Relaxed structures from a DFT study of a recoiling Al atom in AlN (P63mc); wurtzite structure, bonded to 4 N, 192-atom cell at 0 K, 50° from pointing at a bonded neighbour, on a line that passes 0.8 Å from the Al atom 3.0 Å ahead

They can include metastable forms, forms that only their symmetry keeps from distorting, and reference structures, such as a clean host or a free molecule. Many lattices were held, and may come from another functional. Learned potentials proposed many of the starting structures, and made any amorphous part.

A supercell after a recoil (96 Al and 96 N atoms), relaxed in r2SCAN:
192
Lattice="4.6548 8.0624 -9.9511 -4.6548 -8.0624 -9.9511 -4.6548 13.4373 0" pbc="T T T"
N -0.095 1.863 -18.05
N -1.656 4.572 -17.996
N -3.186 7.255 -17.952
N -4.746 9.96 -17.998
N -3.191 12.639 -18.011
Al -1.637 0.998 -17.408
Al -0.051 3.655 -17.389
Al -1.632 6.34 -17.4
Al -3.2 9.074 -17.44
Al -4.745 11.76 -17.429
Al -3.203 14.438 -17.412
N -0.196 3.536 -15.613
N -3.271 3.642 -15.56
N -6.322 9.052 -15.56
N -1.667 0.962 -15.518
N -4.757 6.367 -15.518
N -3.219 9.093 -15.516
N -0.104 9.122 -15.505
N -4.754 11.763 -15.533
N -1.65 11.753 -15.511
N -3.187 14.41 -15.522
N -1.658 6.347 -15.344
Al -1.632 4.354 -15.062
Al -3.269 7.323 -15.024
Al 0.007 7.329 -15.025
Al -4.81 9.989 -15.004
Al -1.656 9.985 -14.968
Al -1.66 -0.797 -14.933
Al -3.195 1.865 -14.917
Al -0.076 1.889 -14.94
Al -4.761 4.567 -14.928
Al -3.2 12.655 -14.934
Al -1.653 15.366 -14.922
Al -1.626 6.201 -13.372
N -1.667 4.446 -13.137
N -4.841 10.006 -13.098
N 1.552 10.01 -13.083
N -3.211 -3.483 -13.044
N -4.751 -0.796 -13.022
N -1.667 -0.792 -13.035
N -3.208 1.88 -13.019
N -0.095 1.856 -13.029
N -4.736 4.596 -13.028
N -6.26 7.272 -13.046
N -3.11 7.32 -13.012
N -0.201 7.342 -12.989
N -1.655 9.933 -13.03
N -3.2 12.626 -13.032
N -0.09 12.621 -13.013
N -1.646 15.313 -13.012
N 1.441 4.593 -12.61
Al -3.332 9.19 -12.603
Al 0.035 9.2 -12.608
Al -0.079 3.655 -12.462
Al -6.342 9.057 -12.456
Al -4.777 11.788 -12.457
Al -1.657 17.128 -12.458
Al -3.207 -1.693 -12.439
Al -4.748 0.987 -12.42
Al -1.647 0.995 -12.44
Al -6.301 3.687 -12.432
Al -3.208 3.66 -12.435
Al -4.731 6.367 -12.419
Al 1.459 6.366 -12.428
Al -1.652 11.77 -12.433
Al 1.488 11.784 -12.443
Al -3.197 14.439 -12.441
Al -0.099 14.441 -12.438
Al -1.636 7.842 -11.558
N -3.099 8.952 -10.664
N -0.204 8.971 -10.655
N -7.85 6.365 -10.568
N -6.282 9.044 -10.573
N 3.003 9.06 -10.572
N -4.733 11.716 -10.57
N -4.744 -4.383 -10.55
N -6.298 -1.706 -10.529
N -3.198 -1.705 -10.547
N -4.739 0.984 -10.518
N -1.649 0.972 -10.542
N -6.298 3.679 -10.536
N -3.206 3.693 -10.542
N -0.173 3.655 -10.53
N -4.759 6.361 -10.534
N 1.47 6.44 -10.509
N -1.651 11.739 -10.543
N 1.449 11.715 -10.547
N -3.2 14.425 -10.539
N -0.078 14.414 -10.529
N -1.585 17.079 -10.516
N -0.086 19.808 -10.537
N -1.652 6.453 -10.391
Al 1.459 4.563 -10.175
Al -4.746 -6.176 -9.966
Al -7.851 4.579 -9.953
Al -1.656 4.59 -9.954
Al -4.755 9.939 -9.97
Al 1.461 9.926 -9.982
Al -0.09 12.638 -9.953
Al -1.638 15.317 -9.955
Al -0.086 18.009 -9.952
Al -3.189 -3.49 -9.939
Al -4.743 -0.814 -9.929
Al -1.648 -0.817 -9.949
Al -6.291 1.887 -9.946
Al -3.182 1.886 -9.945
Al -0.107 1.885 -9.95
Al -4.761 4.563 -9.935
Al -6.325 7.26 -9.941
Al 3.031 7.273 -9.944
Al -1.655 10.002 -9.906
Al -3.209 12.647 -9.946
Al 3.018 12.629 -9.941
Al 1.467 15.319 -9.937
Al -3.297 7.2 -9.786
Al -0.003 7.204 -9.782
N -3.181 -3.494 -8.075
N -1.632 -0.816 -8.074
N -0.091 1.882 -8.056
N -1.657 4.598 -8.055
N 1.449 4.583 -8.139
N -6.311 7.252 -8.074
N 3.013 7.27 -8.053
N -4.718 9.942 -8.107
N 1.432 9.922 -8.099
N -3.196 12.63 -8.058
N -0.104 12.627 -8.063
N -1.645 15.31 -8.054
N -4.762 -0.811 -8.021
N -6.293 1.894 -8.041
N -3.185 1.891 -8.044
N -4.749 4.585 -8.044
N -3.231 7.273 -7.96
N -0.086 7.271 -7.959
N -1.65 9.939 -8.049
Al -4.735 0.994 -7.473
Al -1.63 0.967 -7.461
Al -6.3 3.692 -7.463
Al -3.193 3.691 -7.464
Al -0.084 3.69 -7.513
Al 1.486 6.337 -7.459
Al -4.752 11.726 -7.462
Al 1.445 11.717 -7.494
Al -3.202 14.424 -7.469
Al -0.108 14.417 -7.478
Al -1.674 17.122 -7.532
Al -3.175 -1.731 -7.392
Al -4.797 6.372 -7.39
Al -1.657 6.366 -7.419
Al -6.303 9.052 -7.398
Al -3.221 9.069 -7.391
Al -0.096 9.061 -7.412
Al -1.655 11.744 -7.449
N -3.176 -1.511 -5.598
N -1.597 1.011 -5.572
N -3.186 3.693 -5.572
N -0.093 3.692 -5.595
N 1.456 6.354 -5.563
N -6.104 8.952 -5.621
N -4.73 11.741 -5.57
N -1.648 11.746 -5.559
N -3.185 14.427 -5.57
N -4.742 6.328 -5.52
N -1.651 6.373 -5.54
N -3.15 9.073 -5.524
N -0.095 9.055 -5.54
Al -1.647 -0.822 -4.984
Al -3.136 1.908 -5.044
Al -0.073 1.905 -4.998
Al -4.741 4.569 -4.965
Al -1.636 4.584 -4.982
Al 1.444 4.574 -4.992
Al -3.215 7.277 -4.96
Al -0.095 7.26 -4.97
Al -4.775 9.938 -4.964
Al -3.206 12.633 -4.976
Al -1.658 15.333 -4.999
Al -1.634 9.959 -4.941
N -1.65 -0.782 -3.072
N -0.057 1.905 -3.094
N -1.632 4.593 -3.079
N -3.197 7.267 -3.058
N -4.736 9.96 -3.056
N -3.192 12.643 -3.077
N -1.634 9.96 -3.048
Al -1.589 0.992 -2.513
Al -0.092 3.687 -2.489
Al -1.644 6.38 -2.481
Al -3.201 9.063 -2.475
Al -4.756 11.74 -2.488
Al -3.176 14.43 -2.505
N -3.178 9.047 -0.565

A supercell after a recoil (96 Al and 96 N atoms), relaxed in r2SCAN:
192
Lattice="4.6548 8.0624 -9.9511 -4.6548 -8.0624 -9.9511 -4.6548 13.4373 0" pbc="T T T"
N -0.082 1.867 -18.034
N -1.646 4.558 -18.026
N -3.194 7.247 -17.997
N -4.737 9.953 -17.999
N -3.185 12.632 -18.01
Al -1.625 0.999 -17.396
Al -0.063 3.665 -17.36
Al -1.642 6.328 -17.433
Al -3.208 9.037 -17.44
Al -4.739 11.752 -17.428
Al -3.192 14.436 -17.412
N -0.238 3.563 -15.575
N -6.326 9.041 -15.566
N -1.651 0.951 -15.508
N -3.25 3.658 -15.519
N -1.675 6.326 -15.512
N -4.749 6.354 -15.515
N -3.238 9.036 -15.516
N -4.743 11.743 -15.53
N -1.647 11.743 -15.518
N -3.184 14.409 -15.521
N -0.089 9.084 -15.339
Al -1.633 4.474 -14.99
Al -0.076 7.104 -15.014
Al -3.206 7.234 -14.971
Al -4.813 9.963 -15.005
Al -1.741 9.982 -15.023
Al -1.649 -0.807 -14.93
Al -3.176 1.873 -14.922
Al -0.078 1.903 -14.941
Al -4.755 4.562 -14.917
Al -3.2 12.653 -14.933
Al -1.642 15.357 -14.934
Al 0.045 9.118 -13.376
N 1.578 10.003 -13.158
N -3.214 -3.492 -13.053
N -1.668 4.454 -13.071
N -4.842 9.985 -13.1
N -4.748 -0.81 -13.024
N -1.655 -0.808 -13.031
N -0.082 1.836 -13.027
N -3.201 1.858 -13.018
N -4.746 4.571 -13.013
N -6.283 7.264 -13.05
N -3.168 7.267 -13.032
N -0.197 7.314 -12.989
N -1.654 9.843 -13.011
N -3.176 12.592 -13.031
N -0.091 12.591 -13.032
N -1.636 15.3 -13.023
N 1.451 4.595 -12.636
Al -1.68 6.167 -12.61
Al -3.378 9.091 -12.609
Al -0.054 3.635 -12.48
Al -6.35 9.047 -12.459
Al -4.763 11.766 -12.459
Al -1.653 17.12 -12.466
Al -3.202 -1.705 -12.441
Al -4.746 0.972 -12.424
Al -1.638 0.981 -12.441
Al -3.221 3.625 -12.438
Al -6.308 3.666 -12.43
Al -4.764 6.35 -12.439
Al 1.477 6.369 -12.425
Al -1.632 11.722 -12.415
Al 1.48 11.743 -12.447
Al -3.179 14.416 -12.449
Al -0.096 14.416 -12.443
Al -1.369 8.293 -11.554
N -1.609 6.499 -10.653
N -3.055 9.008 -10.666
N -4.732 -4.391 -10.559
N -3.19 -1.713 -10.551
N -7.843 6.362 -10.562
N -4.742 6.364 -10.552
N -6.266 9.044 -10.576
N 3.007 9.063 -10.567
N -4.722 11.719 -10.573
N 1.459 11.71 -10.559
N -6.287 -1.712 -10.536
N -4.732 0.981 -10.518
N -1.644 0.971 -10.537
N -6.294 3.666 -10.526
N -3.198 3.687 -10.535
N -0.149 3.653 -10.542
N 1.483 6.431 -10.508
N -1.637 11.746 -10.529
N -3.188 14.42 -10.547
N -0.073 14.402 -10.543
N -1.577 17.072 -10.523
N -0.082 19.803 -10.536
N -0.168 9.018 -10.401
Al 1.477 4.56 -10.161
Al -4.742 -6.176 -9.954
Al -1.638 -0.826 -9.959
Al -0.091 1.881 -9.965
Al -7.847 4.575 -9.953
Al -1.635 4.575 -9.984
Al -4.738 9.947 -9.973
Al 1.454 9.927 -9.96
Al 3.025 12.615 -9.952
Al -1.626 15.309 -9.958
Al 1.47 15.31 -9.954
Al -0.078 18.004 -9.955
Al -3.184 -3.498 -9.937
Al -4.735 -0.819 -9.934
Al -6.281 1.873 -9.93
Al -3.181 1.873 -9.938
Al -4.758 4.568 -9.948
Al -3.242 7.234 -9.905
Al -6.311 7.26 -9.947
Al 3.039 7.278 -9.941
Al -3.199 12.65 -9.946
Al -0.068 12.635 -9.943
Al 0.022 7.222 -9.784
Al -1.634 10.058 -9.79
N -3.179 -3.503 -8.072
N -1.619 -0.829 -8.086
N -0.077 1.884 -8.075
N -4.747 4.582 -8.061
N -1.643 4.614 -8.1
N 1.462 4.578 -8.14
N -6.298 7.248 -8.08
N -4.709 9.935 -8.11
N 1.457 9.932 -8.062
N -3.187 12.63 -8.056
N -0.09 12.619 -8.051
N -1.634 15.302 -8.059
N -4.751 -0.81 -8.031
N -6.275 1.87 -7.997
N -3.184 1.878 -8.013
N -0.088 7.245 -7.962
N -3.192 7.268 -8.048
N 3.021 7.268 -8.049
N -1.656 9.959 -7.966
Al -1.599 0.949 -7.492
Al -6.295 3.69 -7.473
Al -3.184 3.705 -7.505
Al -0.073 3.69 -7.526
Al 1.493 6.331 -7.458
Al -4.739 11.717 -7.462
Al 1.472 11.722 -7.457
Al -3.19 14.423 -7.473
Al -0.092 14.411 -7.469
Al -1.664 17.112 -7.533
Al -3.167 -1.737 -7.407
Al -4.721 0.96 -7.434
Al -4.768 6.377 -7.433
Al -1.652 6.367 -7.418
Al -6.298 9.048 -7.403
Al -3.218 9.054 -7.393
Al -0.079 9.057 -7.418
Al -1.645 11.762 -7.412
N -3.169 -1.505 -5.618
N -1.545 0.989 -5.613
N -3.168 3.716 -5.619
N -0.093 3.687 -5.608
N -4.728 6.321 -5.552
N 1.465 6.348 -5.564
N -6.101 8.946 -5.626
N -4.722 11.73 -5.571
N -3.171 14.418 -5.576
N -1.645 6.374 -5.545
N -0.078 9.049 -5.54
N -3.149 9.052 -5.526
N -1.646 11.744 -5.534
Al -3.014 1.954 -5.128
Al -1.64 -0.832 -4.991
Al -0.045 1.897 -5.002
Al -4.733 4.565 -4.981
Al -1.623 4.592 -4.981
Al 1.447 4.567 -4.999
Al -3.212 7.266 -4.955
Al -0.083 7.26 -4.971
Al -4.77 9.927 -4.965
Al -1.627 9.946 -4.951
Al -3.203 12.628 -4.968
Al -1.642 15.321 -5.003
N -1.643 -0.784 -3.08
N -0.063 1.894 -3.101
N -1.638 4.577 -3.086
N -3.196 7.25 -3.058
N -1.632 9.943 -3.053
N -4.73 9.951 -3.058
N -3.194 12.635 -3.07
Al -1.603 0.989 -2.509
Al -0.093 3.675 -2.494
Al -1.641 6.363 -2.482
Al -3.197 9.05 -2.478
Al -4.755 11.732 -2.488
Al -3.188 14.423 -2.5
N -3.168 9.045 -0.566
